Relaxed structures: P-6m2 MoC(10-10) on Fm-3m Cu(100)

4 cells of MoC(10-10) on 5 of Cu(100), with [1-210] along [01-3]; the film is strained by +0.1% and −3.0% in the plane and +0.9% along its normal. The learned potential PET-MAD placed the film on the substrate, for up to three pairs of terminations. DFT then relaxed up to 6 Å on each side of the interface, with the rest of the substrate held and the rest of the film rigid, and the same atoms of each slab alone.

The interface (20 C, 35 Cu and 20 Mo atoms), relaxed in r2SCAN+rVV10:
75
Lattice="2.5239 5.0479 0 -5.0479 2.5239 0 0 0 38.4" pbc="T T F"
Cu -2.524 2.523 7.661
Cu 0 2.523 7.661
Cu -2.524 5.047 7.661
Cu 0 5.047 7.661
Cu -2.524 7.57 7.661
Cu -1.263 1.261 9.379
Cu -3.787 3.784 9.379
Cu -1.263 3.784 9.379
Cu 1.261 3.784 9.379
Cu -1.263 6.308 9.379
Cu 0.001 0.001 11.157
Cu -2.523 2.525 11.157
Cu 0.001 2.525 11.157
Cu -2.523 5.049 11.157
Cu 0.001 5.049 11.157
Cu -1.262 1.262 12.911
Cu -3.786 3.786 12.911
Cu -1.262 3.786 12.911
Cu 1.262 3.786 12.911
Cu -1.262 6.31 12.911
Cu -5.046 2.524 14.691
Cu -2.525 2.522 14.692
Cu 0.003 2.524 14.692
Cu -2.525 5.048 14.692
Cu 0.002 5.05 14.691
Cu -1.246 1.26 16.471
Cu -3.785 3.775 16.477
Cu -1.259 3.786 16.46
Cu 1.264 3.797 16.475
Cu -1.273 6.31 16.473
Cu 0.001 0.002 18.227
Cu -2.386 2.455 18.279
Cu 0.068 2.665 18.298
Cu -2.585 4.911 18.293
Cu -0.132 5.113 18.287
C -1.237 3.779 19.885
C -2.501 1.257 19.984
C -3.763 5.042 19.995
C -5.023 2.518 20.129
Mo -0.61 1.883 20.759
Mo -3.132 3.155 20.757
Mo 0.658 4.404 20.756
Mo -1.865 5.676 20.757
C -1.871 2.524 22.428
C -4.395 3.784 22.448
C -0.604 5.036 22.427
C -3.128 6.3 22.447
Mo -1.24 0.624 23.289
Mo -3.759 1.888 23.289
Mo 0.023 3.148 23.289
Mo -2.497 4.412 23.289
C -2.499 1.256 24.964
C -5.022 2.517 24.964
C -1.237 3.78 24.964
C -3.76 5.042 24.964
Mo -0.607 1.887 25.822
Mo -3.131 3.149 25.822
Mo 0.655 4.411 25.822
Mo -1.869 5.673 25.822
C -1.871 2.518 27.504
C -4.395 3.78 27.504
C -0.609 5.042 27.504
C -3.133 6.304 27.504
Mo -1.24 0.625 28.362
Mo -3.764 1.887 28.362
Mo 0.022 3.149 28.362
Mo -2.502 4.411 28.362
C -2.504 1.254 30.078
C -5.028 2.516 30.078
C -1.242 3.778 30.078
C -3.766 5.04 30.078
Mo -0.609 1.885 30.814
Mo -3.133 3.147 30.814
Mo 0.653 4.409 30.814
Mo -1.871 5.671 30.814

The strained slab of P-6m2 MoC(10-10) alone (20 C and 20 Mo atoms), relaxed in r2SCAN+rVV10:
40
Lattice="2.5239 5.0479 0 -5.0479 2.5239 0 0 0 24" pbc="T T F"
C -2.493 1.258 6.617
C -5.017 2.52 6.617
C -1.231 3.782 6.617
C -3.755 5.044 6.617
Mo -0.6 1.889 7.228
Mo -3.124 3.151 7.228
Mo 0.662 4.413 7.228
Mo -1.862 5.675 7.228
C -1.862 2.52 8.947
C -4.386 3.782 8.947
C -0.6 5.044 8.947
C -3.124 6.306 8.947
Mo -1.232 0.627 9.784
Mo -3.756 1.889 9.784
Mo 0.03 3.151 9.784
Mo -2.494 4.413 9.784
C -2.493 1.258 11.461
C -5.017 2.52 11.461
C -1.231 3.782 11.461
C -3.755 5.044 11.461
Mo -0.602 1.889 12.319
Mo -3.126 3.151 12.319
Mo 0.66 4.413 12.319
Mo -1.864 5.675 12.319
C -1.866 2.52 14.001
C -4.39 3.782 14.001
C -0.604 5.044 14.001
C -3.128 6.306 14.001
Mo -1.234 0.628 14.859
Mo -3.758 1.89 14.859
Mo 0.028 3.152 14.859
Mo -2.496 4.413 14.859
C -2.498 1.256 16.575
C -5.022 2.518 16.575
C -1.236 3.78 16.575
C -3.76 5.042 16.575
Mo -0.604 1.887 17.311
Mo -3.128 3.149 17.311
Mo 0.658 4.412 17.311
Mo -1.866 5.673 17.311
